Relaxed surfaces of Ba3ZnB5PO14 (Pmn21)

Miller indices refer to the conventional cell with roughly a = 10.5 Å, b = 7.2 Å, c = 8.3 Å. A slab's termination, or an adsorbate's site, needn't be the most stable one. Unless it was free, the lattice is the bulk crystal's, which may come from another functional.

A (100) slab (20 B, 12 Ba, 56 O, 4 P and 4 Zn atoms), relaxed in r2SCAN with the first 16 atoms held:
96
Lattice="7.0827 0 0 0 8.2222 0 0 0 38.541" pbc="T T F"
O 2.202 7.67 17.877
B 0.716 7.808 17.947
O 2.258 3.911 17.954
O 5.739 1.957 18.273
O 0.086 6.514 18.272
O 0.494 0.56 19.038
B 6.712 1.644 19.143
Ba 3.997 5.86 19.068
B 0.371 5.755 19.398
Ba 3.086 1.749 19.473
O 6.589 4.671 19.503
O 6.996 2.403 20.269
O 1.344 6.068 20.268
B 6.367 3.697 20.594
O 4.825 8.022 20.587
O 4.88 3.559 20.664
Ba 4.262 6.225 8.881
O 6.804 7.031 8.896
O 6.569 4.708 9.17
B 0.359 5.903 9.171
O 1.652 5.747 9.559
O 4.677 0.055 10.336
O 4.78 3.804 10.345
B 6.122 4.154 10.331
Ba 0.116 0.115 11.358
O 6.897 4.08 11.445
Zn 1.828 5.111 11.392
O 3.723 6.297 11.505
B 4.133 3.595 11.579
P 3.925 7.845 11.598
O 2.602 0.36 11.734
O 2.816 3.516 11.728
O 4.919 3.474 12.705
B 6.376 3.638 12.775
O 1.176 6.168 12.897
O 4.795 8.106 12.856
O 7.033 2.382 13.092
O 6.596 4.654 13.807
Ba 3.024 1.776 13.927
B 0.323 5.784 13.86
B 6.728 1.628 14.227
O 0.483 0.535 14.317
Ba 4.009 5.88 14.294
O 0.094 6.489 15.036
O 5.785 1.99 15.108
O 2.269 3.956 15.409
B 0.708 7.785 15.394
O 2.195 7.639 15.476
O 0.199 0.05 16.669
Zn 5.382 0.892 16.673
O 3.398 2.1 16.673
P 3.079 3.602 16.681
Ba 6.892 4.124 16.663
O 4.334 4.5 16.689
O 4.229 7.55 16.668
B 2.88 7.676 16.674
Ba 0.19 0.012 21.878
O 2.749 0.389 21.852
O 2.854 3.439 21.873
B 4.202 3.565 21.867
O 6.884 4.161 21.872
Zn 1.701 5.003 21.868
O 3.685 6.211 21.868
P 4.003 7.713 21.86
O 4.887 3.528 23.065
B 6.374 3.674 23.147
O 4.813 8.068 23.132
O 1.298 6.101 23.433
O 6.988 2.378 23.505
Ba 3.074 1.769 24.247
O 6.6 4.646 24.224
B 0.355 5.739 24.314
Ba 4.059 5.887 24.614
O 0.486 0.543 24.734
B 6.759 1.673 24.681
O 0.05 6.493 25.449
O 5.907 2.057 25.644
O 2.288 3.995 25.685
O 2.163 7.585 25.836
B 0.707 7.749 25.766
O 4.481 4.471 26.807
O 4.267 7.627 26.813
P 3.158 3.734 26.943
O 3.36 2.186 27.036
B 2.949 7.706 26.962
Zn 5.255 0.999 27.149
O 0.186 8.191 27.095
Ba 6.967 4.226 27.183
B 0.961 0.043 28.21
O 2.405 4.166 28.205
O 2.303 7.915 28.196
O 5.431 1.636 28.982
O 0.513 0.596 29.371
B 6.724 1.792 29.37
O 0.279 2.92 29.645
Ba 2.82 2.114 29.66

A (111) slab (30 B, 18 Ba, 84 O, 6 P and 6 Zn atoms), relaxed in r2SCAN with the first 72 atoms held:
144
Lattice="10.8521 0 0 4.6226 11.6782 0 0 0 31.676" pbc="T T F"
O 14.714 10.08 12.22
O 3.72 5.508 12.448
O 7.551 8.727 12.476
O 11.59 7.191 12.666
B 3.939 1.297 12.772
Zn 13.524 7.121 12.801
O 4.374 2.605 12.855
O 6.332 3.897 12.884
Ba 10.163 9.737 12.948
B 7.717 3.966 12.979
Ba 9.473 0.979 13.386
B 4.118 9.547 13.478
O 2.952 0.871 13.595
Ba 1.832 3.581 13.561
O 10.363 5.38 13.555
Ba 6.094 6.677 13.659
B 10.82 6.679 13.655
O 3.72 8.341 13.914
O 8.107 4.639 14.127
O 4.879 10.418 14.244
O 12.341 10.726 14.342
O 5.59 0.335 14.631
B 9.498 4.759 14.603
O 10.363 7.512 14.657
O 10.091 3.421 14.816
O 13.135 6.071 14.83
Zn 3.389 0.003 15.274
P 11.561 11.675 15.285
O 8.589 9.817 15.405
O 7.719 1.315 15.515
Ba 5.541 3.024 15.517
B 7.717 8.799 15.479
O 6.332 8.916 15.481
O 4.71 5.675 15.596
O 8.107 7.472 15.593
B 5.449 10.1 15.567
O 11.109 1.573 15.709
O 9.539 5.562 15.815
B 9.498 7.015 15.77
P 3.211 5.509 15.918
B 10.348 2.702 15.978
O 2.929 3.993 16.069
Ba 12.684 8.546 16.13
O 6.154 11.257 16.093
O 4.374 9.686 16.519
O 11.425 10.969 16.65
B 0.826 0.677 16.734
O 3.967 0.972 16.871
O 10.091 7.614 16.986
O 9.95 3.042 17.214
O 2.929 6.261 17.242
O 6.968 4.725 17.432
B 14.791 10.51 17.538
O 10.603 0.139 17.622
Zn 8.902 4.655 17.567
O 1.709 1.431 17.65
B 3.095 1.5 17.745
Ba 5.541 7.271 17.714
B 10.348 7.081 18.244
Ba 9.473 10.192 18.152
Ba 8.061 1.115 18.327
O 5.741 2.914 18.321
B 6.197 4.213 18.421
Ba 12.323 4.212 18.425
O 13.804 10.084 18.361
O 9.95 5.876 18.68
O 3.484 2.174 18.894
O 11.109 7.952 19.01
O 7.719 8.26 19.108
B 4.875 2.293 19.369
O 5.741 5.046 19.424
O 5.59 9.547 19.398
O 4.493 9.935 7.544
Ba 10.249 0.538 8.062
B 4.232 9.27 8.649
O 3.999 7.904 8.753
O 1.278 1.543 9.506
O 10.029 2.88 9.774
B 3.753 7.3 9.946
O 4.094 10.024 9.866
O 8.441 0.551 10.049
O 3.915 5.959 10.07
O 6.989 8.708 10.068
P 11.421 2.517 10.459
B 12.309 11.204 10.512
Zn 8.289 2.356 10.601
O 10.934 11.398 10.733
O 12.115 3.827 10.808
Ba 10.078 5.678 10.802
O 9.374 8.175 10.85
O 12.738 9.981 10.879
O 4.874 4.038 10.965
O 3.306 8.057 11.026
B 14.133 9.532 10.972
P 7.854 8.015 11.106
B 5.656 0.818 11.184
B 4.136 5.171 11.192
O 6.181 2.065 11.266
O 7.576 6.501 11.308
Ba 6.357 10.897 11.268
O 4.422 0.49 11.742
O 11.211 1.736 11.788
B 5.415 3.214 11.962
O 8.597 3.398 12.134
O 5.473 0.966 19.648
O 8.548 3.586 19.595
Zn 14.238 9.203 20.015
B 3.085 6.319 20.141
O 12.586 6.468 20.127
O 3.987 7.333 20.081
P 6.917 9.168 20.068
Ba 0.758 0.464 20.252
O 10.938 3.016 20.341
O 3.493 5.007 20.274
B 11.717 7.62 20.32
O 7.706 10.484 20.369
B 4.867 4.604 20.519
O 11.121 10.779 20.522
O 4.889 3.12 20.563
P 9.444 2.958 20.682
B 5.755 0.214 20.781
O 9.069 1.437 20.781
O 12.455 8.791 20.845
Ba 8.26 6.027 21.015
O 10.684 7.233 21.282
O 6.728 8.456 21.429
B 11.803 9.889 21.554
O 4.083 10.121 21.594
O 5.397 5.16 21.764
O 9.108 3.617 22.032
O 5.32 0.539 22.051
Zn 5.107 2.382 22.268
B 10.227 8.061 22.274
O 10.767 9.341 22.445
O 12.713 10.697 22.361
B 14.117 10.819 22.454
Ba 4.592 7.613 22.646
Ba 8.34 10.087 22.926
O 9.12 7.762 22.967
B 5.686 4.838 23.148
Ba 8.147 1.592 23.323
O 14.625 11.667 23.367
O 5.808 3.498 23.516
O 5.823 5.883 23.943

A (201) slab (30 B, 18 Ba, 84 O, 6 P and 6 Zn atoms), relaxed in r2SCAN with the first 93 atoms held:
144
Lattice="7.0827 0 0 0 19.4422 0 0 0 32.8412" pbc="T T F"
O 6.589 6.631 12.344
O 0.086 8.847 12.286
Zn 5.379 11.889 12.32
Ba 3.997 7.869 12.611
O 2.202 10.035 12.569
B 0.371 17.461 12.618
O 4.88 5.071 12.732
B 6.367 5.225 12.747
B 0.716 10.115 12.702
O 4.825 0.57 12.822
B 0.371 7.604 12.834
O 2.258 15.131 12.855
O 3.394 12.901 12.958
Ba 3.997 17.374 12.953
O 2.851 4.322 13.679
O 1.344 7.404 13.737
B 4.198 4.443 13.755
P 3.071 14.171 13.759
Ba 6.88 14.615 14.039
O 0.086 17.503 13.975
O 6.876 4.965 14.084
O 0.494 10.357 14.144
O 5.739 11.946 14.242
O 4.324 14.932 14.239
O 0.494 0.387 14.537
O 6.996 2.603 14.48
Zn 1.704 5.645 14.513
Ba 3.086 1.625 14.804
O 4.88 3.791 14.762
B 6.712 11.217 14.811
B 6.367 3.871 14.895
O 2.202 18.269 14.926
B 0.716 18.424 14.94
B 6.712 1.36 15.027
O 4.825 8.887 15.048
O 2.258 13.768 15.015
Ba 3.086 11.13 15.146
O 3.689 6.657 15.151
O 5.739 1.16 15.93
O 4.232 17.521 15.872
B 2.885 17.641 15.948
P 4.011 7.928 15.953
Ba 0.203 8.371 16.232
O 6.996 11.259 16.168
O 6.589 4.113 16.337
O 0.207 18.163 16.277
O 1.344 5.702 16.435
O 2.758 8.688 16.433
O 6.589 13.586 16.731
O 0.086 15.801 16.673
Zn 5.379 18.844 16.706
B 0.371 4.973 17.004
Ba 3.997 14.823 16.997
O 2.202 16.989 16.955
O 4.88 12.026 17.119
B 6.367 12.18 17.134
B 0.716 17.069 17.088
O 2.258 2.643 17.241
O 4.825 7.525 17.208
B 0.371 14.558 17.22
O 3.394 0.413 17.345
Ba 3.997 4.886 17.339
P 3.071 1.684 18.146
O 2.851 11.277 18.065
B 4.198 11.397 18.141
O 1.344 14.359 18.123
Ba 6.88 2.127 18.426
O 0.086 5.015 18.362
O 6.876 11.919 18.47
O 0.494 17.311 18.531
O 4.324 2.444 18.626
O 5.739 18.9 18.628
O 0.494 7.342 18.924
O 6.996 9.557 18.866
Zn 1.704 12.6 18.9
O 4.88 10.745 19.149
Ba 3.086 8.579 19.19
B 6.712 18.172 19.198
O 2.202 5.782 19.312
B 0.716 5.936 19.327
B 6.367 10.825 19.281
O 2.258 1.281 19.401
B 6.712 8.314 19.413
O 4.825 15.841 19.435
O 3.689 13.612 19.538
Ba 3.086 18.085 19.533
O 4.232 5.033 20.258
B 2.885 5.154 20.335
O 5.739 8.115 20.316
P 4.011 14.882 20.339
Ba 0.203 15.325 20.619
O 6.996 18.213 20.555
O 0.207 5.675 20.663
O 6.686 19.004 7.954
O 4.898 17.607 8.439
Ba 4.357 1.02 8.475
B 0.47 0.566 8.619
B 6.23 17.946 8.667
O 1.767 0.223 8.82
O 6.901 1.643 9.03
O 2.9 16.659 9.408
B 4.225 16.83 9.385
O 6.953 17.367 9.665
O 0.581 12.836 10.138
Zn 1.919 18.21 10.115
O 0.053 15.057 10.192
O 4.974 16.137 10.316
B 6.711 13.814 10.538
Ba 3.004 14.223 10.462
B 6.427 16.288 10.536
O 2.299 11.392 10.626
O 3.775 19.122 10.741
O 4.659 2.011 10.763
B 0.993 11.758 10.861
O 5.613 13.5 11.232
P 3.932 0.973 11.623
O 4.29 10.442 11.599
B 2.972 10.645 11.61
Ba 0.101 1.54 11.826
O 0.227 11.201 11.835
O 6.572 16.592 11.955
O 1.324 18.17 11.984
O 2.593 1.476 12.126
O 6.588 11.061 20.688
O 1.314 12.685 20.816
O 2.756 15.667 20.755
Zn 5.179 6.438 21.216
O 2.197 4.659 21.444
B 0.363 11.914 21.444
O 2.35 9.739 21.534
O 4.881 14.466 21.533
B 0.898 5.059 21.663
Ba 4.085 11.955 21.704
O 3.369 7.485 21.755
P 3.19 8.856 22.493
O 4.502 9.569 22.793
O 0.112 11.875 22.759
O 0.441 4.958 22.929
Ba 7.026 9.291 22.982
O 5.406 6.12 23.128
B 6.688 6.01 23.559
O 2.427 8.562 23.785
Ba 2.784 6.052 23.99
O 0.273 6.781 24.4

A (211) slab (30 B, 18 Ba, 84 O, 6 P and 6 Zn atoms), relaxed in r2SCAN with the first 63 atoms held:
144
Lattice="10.8521 0 0 -1.607 14.9255 0 0 0 29.0298" pbc="T T F"
B 7.717 0.889 12.161
O 3.72 2.519 12.15
B 1.488 8.529 12.344
O 0.102 8.64 12.384
Ba 1.832 0.338 12.59
O 2.36 9.517 12.6
O 3.983 11.846 12.568
B -0.781 9.734 12.843
O 0.738 4.045 12.895
Ba 6.454 8.082 12.881
Zn 2.672 3.936 13
Zn 1.782 11.326 13.07
P 5.332 11.316 13.079
O 10.363 2.045 13.159
O 7.551 5.561 13.205
O 3.861 6.925 13.394
O 8.107 1.16 13.465
O 8.996 9.037 13.613
B -0.032 3.244 13.669
Ba 6.094 3.241 13.671
O -0.075 10.663 13.711
O 6.112 12.492 13.718
O 8.484 14.711 13.728
B 9.498 1.122 13.954
Ba 10.163 6.367 13.975
O -1.35 12.675 13.985
O 5.196 10.212 14.147
Ba 3.934 14.111 14.266
O 3.72 4.737 14.445
B 4.118 6.019 14.416
O 2.283 2.293 14.588
B 8.741 13.658 14.6
B -0.781 11.499 14.669
B 8.562 9.493 14.842
O 10.363 3.713 14.884
O 2.36 11.735 14.894
O 1.322 14.853 15.098
O 4.71 1.673 15.187
Ba 3.243 8.995 15.323
O 8.996 10.705 15.339
P 3.211 1.412 15.439
O 9.539 1.496 15.358
O 4.879 6.599 15.42
O 7.575 8.826 15.486
O 1.489 6.859 15.612
B 9.498 2.887 15.78
O 8.107 3.377 15.758
O 0.102 11.921 15.778
B 1.488 11.956 15.89
O 8.343 13.586 15.88
B 7.717 4.67 16.074
O 6.332 4.781 16.113
O 8.589 5.659 16.329
O -0.639 7.987 16.297
Ba 6.454 11.404 16.319
O 6.968 0.186 16.624
Ba 1.832 4.223 16.61
B 5.449 5.875 16.572
Zn 8.902 0.077 16.729
P 0.709 7.458 16.809
Zn 8.011 7.467 16.8
O 2.929 1.702 16.934
O 4.134 13.112 16.888
O 7.824 8.843 8.11
O 6.541 10.859 8.35
O -0.135 14.554 8.328
B 7.66 10.045 8.602
B 6.263 12.158 8.696
O 10.145 0.889 8.846
O 4.866 12.389 8.761
O 7.155 13.08 9.038
Ba -0.071 12.234 9.231
O 5.303 8.039 9.27
P 0.652 0.341 9.391
Zn 6.927 14.91 9.438
O 4.217 5.901 9.484
Zn 7.238 7.64 9.507
B 4.156 13.316 9.487
O 8.585 10.604 9.562
B 4.565 7.146 9.942
O 2.898 12.822 9.862
O 4.626 14.499 9.923
O 3.939 3.653 10.042
O 1.33 1.475 10.159
O 4.87 1.527 10.292
Ba 4.076 10.103 10.266
B 3.807 4.953 10.386
O -1.233 14.135 10.474
Ba 10.091 3.125 10.63
B 8.737 9.826 10.744
O 6.974 6.179 10.818
B 5.453 0.429 10.943
B 4.141 2.543 10.859
O 8.089 8.7 10.95
B 2.355 13.292 11.081
O 8.612 0.683 11.185
O 4.079 7.592 11.173
O 7.56 3.771 11.438
O 9.357 5.52 11.446
O 3.302 5.357 11.613
O 1.329 12.599 11.614
O 2.81 14.461 11.598
P 7.872 5.255 11.695
O 9.54 10.477 11.668
Ba 7.921 12.776 11.768
O 6.091 10.739 11.86
O 6.344 0.775 12.052
B 3.238 6.778 12.068
O 1.881 7.23 12.092
O 10.075 3.098 17.132
O 1.94 12.171 17.199
B 3.325 12.103 17.312
O 4.409 5.165 17.358
O 6.184 6.813 17.416
B 4.462 14.436 17.434
O 1.5 8.634 17.456
Ba -0.385 14.492 17.495
O 3.927 10.913 17.608
Ba 5.858 2.359 17.711
O 4.853 8.82 17.732
O 0.536 6.383 17.906
Ba -0.894 10.213 17.989
B 9.428 2.233 18.113
O 9.921 0.973 18.167
O 6.956 13.29 18.179
O 5.373 0.008 18.422
B 5.521 7.64 18.416
B 4.155 9.777 18.448
B 3.907 5.671 18.546
O 8.671 7.804 18.604
O 7.532 10.925 18.655
O 8.406 2.81 18.79
Ba 9.259 5.204 18.82
O 9.332 12.632 18.882
O 2.812 5.175 19.12
O 4.474 6.833 19.078
P 7.805 12.436 19.116
O 6.424 8.123 19.438
B 7.822 8.224 19.616
O 3.77 9.71 19.713
Ba 2.188 7.601 19.819
O 7.409 12.507 20.58
O 8.271 8.768 20.749
Ba 6.284 10.303 20.959

A (001) slab (20 B, 12 Ba, 56 O, 4 P and 4 Zn atoms), relaxed in r2SCAN with the first 45 atoms held:
96
Lattice="7.0827 0 0 0 10.3722 0 0 0 32.0542" pbc="T T F"
Zn 1.704 0 12.334
B 0.371 2.466 13.095
B 0.371 7.907 13.095
Ba 3.997 2.795 13.2
Ba 3.997 7.577 13.2
O 1.344 1.595 13.408
O 1.344 8.777 13.408
O 3.689 0 13.531
O 0.086 3.591 13.854
O 0.086 6.781 13.854
O 4.232 5.186 14.881
P 4.011 0 15.032
O 2.202 3.986 15.01
B 2.885 5.186 15.024
O 2.202 6.386 15.01
B 0.716 3.916 15.148
B 0.716 6.456 15.148
O 4.825 1.277 15.361
O 4.825 9.096 15.361
Ba 0.203 0 15.557
O 0.207 5.186 15.64
O 2.758 0 15.932
O 0.494 2.825 16.122
O 0.494 7.547 16.122
Zn 5.379 5.186 16.445
B 6.712 2.721 17.206
B 6.712 7.652 17.206
Ba 3.086 2.391 17.311
Ba 3.086 7.982 17.311
O 5.739 3.591 17.519
O 5.739 6.781 17.519
O 3.394 5.186 17.642
O 6.996 1.595 17.965
O 6.996 8.777 17.965
O 2.851 0 18.992
B 4.198 0 19.135
O 4.88 1.2 19.121
P 3.071 5.186 19.144
O 4.88 9.172 19.121
B 6.367 1.27 19.259
B 6.367 9.103 19.259
O 2.258 3.909 19.472
O 2.258 6.463 19.472
Ba 6.88 5.186 19.668
O 6.876 0 19.751
Zn 5.283 5.186 8.643
O 5.213 3.304 8.733
O 5.213 7.068 8.733
O 0.431 3.772 9.01
O 0.431 6.6 9.01
B 6.493 2.907 9.12
B 6.493 7.465 9.12
Ba 2.561 2.439 9.25
Ba 2.561 7.934 9.25
O 3.319 5.186 9.426
O 6.76 1.648 9.682
O 6.76 8.724 9.682
O 2.768 0 10.687
B 4.127 0 10.921
O 4.783 1.203 10.98
B 6.292 1.268 10.997
P 3.221 5.186 10.956
B 6.292 9.104 10.997
O 4.783 9.169 10.98
O 6.85 0 11.446
O 2.44 3.924 11.397
Ba 0.052 5.186 11.435
O 2.44 6.448 11.397
O 4.574 5.186 11.665
O 6.599 2.361 11.995
O 6.599 8.011 11.995
O 4.339 5.186 20.025
O 6.597 2.357 20.236
O 6.597 8.016 20.236
Zn 1.788 0 20.585
B 0.263 2.329 21.375
B 0.263 8.043 21.375
Ba 3.988 2.815 21.629
Ba 3.988 7.557 21.629
O 3.735 0 21.743
O 1.27 1.532 21.713
O 1.27 8.84 21.713
O 6.9 3.353 22.254
O 6.9 7.019 22.254
O 3.932 5.186 23
B 0.533 4.099 23.136
B 0.533 6.273 23.136
P 4.27 0 23.225
O 1.893 3.98 23.263
B 2.669 5.186 23.256
O 1.893 6.392 23.263
O 5.186 1.242 23.391
O 5.186 9.13 23.391
O 6.977 5.186 23.685
Ba 0.507 0 23.812
O 3.067 0 24.164

A (010) slab (20 B, 12 Ba, 56 O, 4 P and 4 Zn atoms), relaxed in r2SCAN with the first 43 atoms held:
96
Lattice="8.2222 0 0 0 10.3722 0 0 0 29.9654" pbc="T T F"
O 4.671 2.361 12.287
O 4.671 8.012 12.287
B 1.644 2.721 12.409
B 1.644 7.652 12.409
O 4.19 0 12.574
Ba 4.106 5.186 12.578
O 2.403 1.595 12.694
O 2.403 8.777 12.694
O 6.514 3.591 12.867
O 6.514 6.781 12.867
Ba 8.217 0 12.983
O 0.079 5.186 12.987
B 5.755 2.466 13.151
B 5.755 7.907 13.151
O 0.56 2.825 13.274
O 0.56 7.547 13.274
B 7.808 3.916 13.496
B 7.808 6.456 13.496
O 6.068 1.595 14.124
O 6.068 8.777 14.124
Zn 4.995 0 14.484
O 3.911 3.909 15.038
O 7.67 3.986 14.983
O 7.67 6.386 14.983
O 3.911 6.463 15.038
O 0.37 0 15.539
O 3.43 0 15.631
B 7.684 5.186 15.665
Ba 1.749 2.391 15.866
P 3.582 5.186 15.852
Ba 1.749 7.982 15.866
O 2.08 5.186 16.174
O 6.191 0 16.469
P 7.693 0 16.791
Ba 5.86 2.795 16.777
Ba 5.86 7.577 16.777
B 3.573 0 16.978
O 7.541 5.186 17.012
O 4.481 5.186 17.105
O 8.022 1.277 17.605
O 8.022 9.096 17.605
O 3.559 1.2 17.661
O 3.559 9.172 17.661
O 3.881 6.554 8.025
O 3.926 3.916 8.087
O 7.691 6.573 8.246
O 0.281 0.119 8.358
O 3.183 0.03 8.59
Ba 1.732 8.156 8.698
Ba 1.78 2.35 8.837
P 3.61 5.249 8.788
B 7.804 5.504 8.883
O 2.094 5.227 9.152
O 6.152 0.102 9.337
P 7.66 0.077 9.633
Ba 5.627 7.85 9.605
O 7.796 4.487 9.65
Ba 5.679 2.712 9.767
B 3.458 0.021 9.879
O 4.534 5.286 10.056
O 7.985 9.151 10.434
O 8.004 1.326 10.505
O 3.533 1.216 10.598
O 3.519 9.19 10.593
Zn 1.026 5.156 11.061
O 1.941 6.798 11.421
O 2.013 3.579 11.453
B 3.689 1.266 12.068
B 3.69 9.108 12.063
Zn 0.936 5.142 18.037
O 1.969 6.718 18.509
O 1.959 3.656 18.615
O 6.783 3.188 19.034
B 3.581 9.094 19.144
B 3.605 1.362 19.18
B 1.554 7.609 19.408
O 4.575 8.036 19.451
O 4.529 2.429 19.569
B 1.538 2.808 19.587
O 3.979 0.013 19.697
O 2.278 1.636 19.748
Ba 4.126 5.005 19.686
O 2.279 8.734 19.719
O 8.083 5.179 19.944
Ba 0.197 0.11 20.089
B 5.923 2.581 20.129
B 7.658 6.447 20.085
O 6.308 6.712 20.092
O 0.325 7.51 20.096
B 7.472 3.816 20.151
B 5.621 7.913 20.338
O 0.47 2.958 20.438
O 6.379 1.382 20.738
O 6.284 3.751 21.03
Zn 5.241 0.037 21.1
O 5.979 8.724 21.33

A (120) slab (40 B, 24 Ba, 112 O, 8 P and 8 Zn atoms), relaxed in r2SCAN with the first 114 atoms held:
192
Lattice="8.2222 0 0 0 21.9203 0 0 0 32.1877" pbc="T T F"
O 4.671 0.105 12.2
Ba 1.749 11.081 12.246
P 7.693 8.52 12.349
O 2.403 21.169 12.338
B 1.644 0.406 12.433
B 3.573 8.46 12.526
O 8.022 7.049 12.706
O 7.67 15.148 12.701
O 6.068 17.688 12.661
O 1.957 4.563 12.824
O 3.559 7.103 12.784
O 3.911 15.202 12.778
B 7.684 13.792 12.959
O 6.514 1.082 13.147
P 3.582 13.731 13.136
B 5.755 21.845 13.052
Ba 5.86 11.17 13.239
O 0.56 0.226 13.285
Ba 4.106 2.685 13.388
O 2.08 13.627 13.441
O 8.022 9.465 13.531
Zn 4.995 19.081 13.517
O 3.559 9.375 13.559
O 6.068 20.707 13.692
B 7.808 1.187 13.848
O 0.079 2.553 13.776
B 1.644 5.073 14.026
O 4.671 5.453 14.026
Ba 1.749 16.372 14.052
O 6.514 4.101 14.177
B 3.697 6.557 14.168
O 7.541 13.357 14.233
O 4.481 13.327 14.321
O 0.37 18.74 14.515
O 3.43 18.711 14.603
B 7.808 3.59 14.668
O 2.403 6.046 14.659
O 0.56 4.694 14.81
B 5.755 5.074 14.81
Ba 5.86 15.695 14.784
B 3.697 8.96 14.989
O 4.19 7.594 15.06
O 1.957 11.36 15.144
O 3.911 0.682 15.305
O 7.67 0.772 15.277
Zn 0.884 12.986 15.319
Ba 8.217 7.462 15.448
O 6.191 18.44 15.396
O 4.671 9.921 15.552
Ba 1.749 20.897 15.597
O 2.403 9.065 15.689
P 7.693 18.336 15.701
B 1.644 10.222 15.784
B 3.573 18.275 15.877
O 6.068 5.583 16.013
O 7.67 3.043 16.052
O 3.911 3.098 16.13
O 3.559 16.919 16.135
O 8.022 16.865 16.058
O 1.957 14.379 16.175
B 7.684 1.687 16.311
B 5.755 9.741 16.404
P 3.582 1.627 16.487
O 6.514 10.898 16.498
O 0.56 10.042 16.636
Ba 5.86 20.986 16.59
Ba 4.106 12.501 16.74
O 2.08 1.523 16.792
Zn 4.995 6.977 16.869
O 3.559 19.19 16.911
O 8.022 19.281 16.883
O 6.068 8.603 17.043
O 0.079 12.369 17.127
B 7.808 11.002 17.199
Ba 1.749 4.268 17.404
B 1.644 14.888 17.377
O 4.671 15.269 17.378
O 6.514 13.917 17.529
B 3.697 16.373 17.52
O 7.541 1.252 17.585
O 4.481 1.222 17.673
O 0.37 6.636 17.866
O 3.43 6.606 17.954
B 7.808 13.406 18.019
O 2.403 15.862 18.01
Ba 5.86 3.591 18.135
O 0.56 14.51 18.162
B 5.755 14.89 18.162
B 3.697 18.776 18.34
O 4.19 17.41 18.412
O 1.957 21.176 18.496
O 7.67 10.588 18.628
Zn 0.884 0.882 18.67
O 6.191 6.335 18.747
O 3.911 10.497 18.656
Ba 8.217 17.278 18.799
Ba 1.749 8.793 18.949
O 4.671 19.737 18.903
O 2.403 18.88 19.041
P 7.693 6.231 19.052
B 1.644 20.038 19.136
B 3.573 6.171 19.229
O 8.022 4.76 19.409
O 7.67 12.859 19.404
O 6.068 15.399 19.364
O 1.957 2.275 19.527
O 3.559 4.815 19.487
O 3.911 12.914 19.481
B 7.684 11.503 19.662
P 3.582 11.443 19.838
B 5.755 19.557 19.755
O 6.514 20.714 19.85
Ba 5.86 8.881 19.942
O 0.56 19.858 19.987
O 2.453 20.894 8.185
O 3.801 3.293 8.627
Ba 2.283 1.302 8.885
B 3.054 20.415 9.263
O 3.767 5.655 9.627
O 3.201 19.087 9.596
P 3.482 4.149 9.833
O 1.919 3.977 10.145
Ba 4.159 14.873 10.102
O 2.057 15.991 10.158
O 3.538 21.371 10.214
Ba 1.774 6.845 10.74
O 4.548 17.496 10.743
O 6.395 16.119 10.935
B 1.663 16.954 10.944
B 3.569 18.621 10.883
O 4.314 3.735 11.072
O 0.298 8.962 11.136
O 3.305 8.872 11.286
Ba 5.617 6.066 11.51
O 0.318 16.95 11.482
B 5.621 17.191 11.487
O 2.318 18.026 11.527
B 3.737 21.052 11.605
O 1.881 1.483 11.666
B 7.565 16.012 11.654
O 4.148 19.648 11.758
Zn 1.169 3.189 11.89
O 3.915 12.826 11.92
O 7.693 12.894 11.956
O 6.184 8.614 12.075
Ba 0.008 19.611 12.154
Ba 4.071 0.455 20.044
O 3.591 7.09 20.25
O 8.027 7.159 20.244
O 2.059 11.425 20.217
Zn 5.306 16.775 20.313
O 0.086 0.284 20.45
O 5.993 18.477 20.528
Ba 1.586 14.117 20.581
B 7.851 20.825 20.585
O 6.472 1.844 20.744
B 1.579 2.792 20.716
O 4.578 3.116 20.774
B 3.635 4.249 20.853
O 7.55 11.087 20.929
O 4.433 11.023 21.032
O 0.204 16.296 21.12
O 2.339 3.801 21.314
B 7.78 1.313 21.358
O 0.489 2.454 21.45
B 5.804 2.845 21.398
O 1.974 8.986 21.54
Ba 5.901 13.086 21.614
B 3.738 6.715 21.68
O 4.127 5.292 21.752
Zn 0.994 10.579 21.852
O 6.047 15.906 22.036
O 7.643 20.475 21.97
O 4.79 7.577 22.205
Ba 0.252 5.156 22.253
P 7.612 15.802 22.345
O 2.48 6.831 22.405
B 1.705 7.968 22.369
O 6.276 3.494 22.481
O 7.97 14.296 22.47
O 7.491 0.83 22.666
B 7.302 21.434 22.979
B 5.839 7.521 23.099
O 0.551 7.877 23.146
Zn 5.322 4.916 23.158
O 6.545 8.703 23.207
B 7.901 8.979 23.341
Ba 6.433 18.682 23.354
O 0.125 10.224 23.5
O 7.905 16.615 23.579
O 6.225 6.396 23.76
O 6.778 20.94 24.096

A (100) slab (10 B, 6 Ba, 28 O, 2 P and 2 Zn atoms), relaxed in r2SCAN+rVV10 with the first 16 atoms held:
48
Lattice="7.0418 0 0 0 8.171 0 0 0 28.1629" pbc="T T F"
O 4.839 3.535 12.697
B 6.325 3.682 12.761
O 4.812 7.967 12.775
O 6.96 2.39 13.069
O 1.346 6.039 13.097
Ba 3.059 1.734 13.875
O 6.547 4.642 13.859
B 0.371 5.723 13.966
B 6.671 1.637 14.197
O 0.495 0.556 14.304
Ba 3.982 5.819 14.288
O 5.696 1.954 15.065
O 0.082 6.475 15.094
O 2.229 3.882 15.388
B 0.717 7.767 15.402
O 2.202 7.62 15.466
Ba 4.2 6.137 8.834
O 6.713 6.998 8.82
O 6.548 4.678 9.161
B 0.327 5.905 9.176
O 1.591 5.823 9.667
O 4.607 0.023 10.272
O 4.784 3.702 10.313
B 6.096 4.135 10.324
Ba 0.106 0.087 11.323
O 3.726 6.175 11.433
B 4.093 3.548 11.535
O 6.843 4.158 11.465
Zn 1.834 5.078 11.464
P 3.903 7.723 11.546
O 2.774 3.409 11.621
O 2.575 0.264 11.75
O 4.467 4.35 16.412
O 4.268 7.495 16.542
P 3.139 3.637 16.617
B 2.949 7.633 16.628
O 0.198 0.072 16.698
Zn 5.208 0.993 16.699
O 3.316 2.09 16.73
Ba 6.935 4.173 16.84
B 0.946 0.05 17.839
O 2.258 7.787 17.85
O 2.435 4.109 17.891
O 5.451 1.738 18.496
O 0.494 0.592 19.002
B 6.714 1.819 18.987
Ba 2.841 2.052 19.329
O 0.329 2.912 19.343
